Relaxed surfaces of HfZr3Se6 (C2/m)

Miller indices refer to the conventional cell with roughly a = 6.5 Å, b = 11.3 Å, c = 6.7 Å, beta = 109.0°. A slab's termination, or an adsorbate's site, needn't be the most stable one. Unless it was free, the lattice is the bulk crystal's, which may come from another functional.

A (10-1) slab (4 Hf, 24 Se and 12 Zr atoms), relaxed in r2SCAN:
40
Lattice="7.6411 0 0 0 11.3085 0 0 0 23.1942" pbc="T T F"
Se 5.836 1.789 7.189
Se 5.836 9.519 7.189
Se 1.961 1.874 7.388
Se 1.961 9.435 7.388
Se 5.86 5.654 7.504
Se 1.82 5.654 7.573
Hf 0.051 0 7.837
Zr 3.806 0 7.818
Zr 0.021 3.661 7.89
Zr 0.021 7.648 7.89
Zr 1.9 1.939 10.202
Se 3.866 3.712 10.156
Zr 5.65 5.654 10.151
Se 3.866 7.597 10.156
Zr 1.9 9.37 10.202
Se 7.561 0 10.316
Hf 2.024 5.654 10.252
Se 3.856 0 10.358
Se 7.6 3.775 10.465
Se 7.6 7.533 10.465
Se 5.649 1.879 12.729
Se 5.649 9.429 12.729
Se 1.751 5.654 12.836
Hf 3.584 0 12.942
Se 5.688 5.654 12.879
Zr 7.599 0 13.044
Se 1.741 1.942 13.039
Zr 3.707 3.715 12.992
Zr 3.707 7.593 12.992
Se 1.741 9.366 13.039
Zr 5.587 1.993 15.304
Zr 5.587 9.315 15.304
Zr 1.802 5.654 15.376
Hf 5.557 5.654 15.357
Se 3.787 0 15.622
Se 7.388 0 15.691
Se 3.647 3.78 15.806
Se 3.647 7.528 15.806
Se 7.412 3.865 16.005
Se 7.412 7.444 16.005

A (001) slab (4 Hf, 24 Se and 12 Zr atoms), relaxed in r2SCAN with the first 14 atoms held:
40
Lattice="6.5228 0 0 0 11.3085 0 0 0 27.5233" pbc="T T F"
Se 2.262 0 12.204
Se 5.524 5.654 12.204
Se 5.421 1.901 12.274
Se 2.16 3.753 12.274
Se 2.16 7.555 12.274
Se 5.421 9.407 12.274
Zr 0.046 0 13.762
Zr 3.307 5.654 13.762
Se 1.194 1.901 15.249
Se 4.455 3.753 15.249
Se 4.455 7.555 15.249
Se 1.194 9.407 15.249
Se 4.353 0 15.319
Se 1.091 5.654 15.319
Zr 5.44 5.654 8.129
Se 0.153 3.621 8.917
Se 0.153 7.687 8.917
Se 3.076 5.654 8.985
Se 0.033 0 9.114
Se 3.318 1.86 9.052
Se 3.318 9.449 9.052
Zr 4.444 3.809 10.541
Zr 4.444 7.499 10.541
Hf 4.369 0 10.567
Hf 1.015 5.654 10.594
Zr 1.096 1.936 10.664
Zr 1.096 9.372 10.664
Hf 2.339 0 16.929
Zr 2.258 3.718 16.86
Zr 2.258 7.59 16.86
Zr 5.432 1.845 16.982
Hf 5.507 5.654 16.957
Zr 5.432 9.464 16.982
Se 3.321 5.654 18.409
Se 0.278 0 18.539
Se 0.036 3.794 18.472
Se 0.036 7.514 18.472
Se 3.201 2.033 18.606
Se 3.201 9.275 18.606
Zr 4.436 0 19.395

A (131) slab (4 Hf, 24 Se and 12 Zr atoms), relaxed in r2SCAN with the first 20 atoms held:
40
Lattice="8.5105 0 0 -3.4688 10.1135 0 0 0 23.1359" pbc="T T F"
Se 8.232 0.154 10.237
Hf 2.331 0.924 10.226
Se 4.94 1.694 10.215
Se 6.599 5.057 10.192
Zr 0.597 5.98 10.226
Zr 5.652 7.652 10.183
Se -0.258 8.55 10.201
Se 1.451 3.41 10.251
Zr 4.052 4.309 10.27
Se 3.105 6.903 10.261
Zr 8.25 0.097 12.91
Se 2.248 1.02 12.944
Zr 4.795 1.769 12.866
Se 7.396 2.667 12.885
Se 3.907 4.384 12.921
Hf 6.516 5.154 12.91
Se 0.615 5.924 12.898
Se 5.636 7.64 12.935
Se 2.273 9.288 12.875
Zr -0.274 8.539 12.953
Se 7.44 2.562 6.996
Se 2.4 9.389 7.114
Se 2.44 0.818 7.409
Se 3.95 4.338 7.407
Se 0.706 5.932 7.449
Se 5.622 7.642 7.423
Zr 8.379 0.144 7.73
Zr 4.891 1.8 7.711
Zr 1.421 3.319 7.704
Hf 3.117 6.951 7.73
Zr 7.426 2.758 15.432
Zr 3.956 4.278 15.425
Zr 0.468 5.933 15.406
Hf 2.262 9.24 15.406
Se 8.141 0.145 15.687
Se 4.897 1.739 15.729
Se 6.407 5.26 15.727
Se -0.244 8.549 15.713
Se 2.978 6.802 16.022
Se 1.407 3.515 16.14

A (010) slab (3 Hf, 18 Se and 9 Zr atoms), relaxed in r2SCAN:
30
Lattice="6.5228 0 0 2.1436 6.2617 0 0 0 30.1995" pbc="T T F"
Se 2.076 1.47 7.485
Se 6.59 4.791 7.485
Zr 0 0 8.11
Hf 3.261 0 9.448
Zr 1.072 3.131 9.424
Se 5.249 1.765 9.513
Se 3.418 4.497 9.513
Zr 0 0 11.203
Se 2.206 1.638 11.351
Se 6.46 4.624 11.351
Zr 3.261 0 13.123
Se 5.483 1.614 13.208
Se 3.184 4.647 13.208
Hf 0 0 15.1
Se 2.132 1.564 15.1
Zr 4.333 3.131 15.1
Se 6.534 4.697 15.1
Se 5.483 1.614 16.992
Se 3.184 4.647 16.992
Zr 3.261 0 17.076
Se 2.206 1.638 18.849
Se 6.46 4.624 18.849
Zr 0 0 18.997
Se 5.249 1.765 20.686
Se 3.418 4.497 20.686
Hf 3.261 0 20.751
Zr 1.072 3.131 20.776
Zr 0 0 22.089
Se 2.076 1.47 22.714
Se 6.59 4.791 22.714
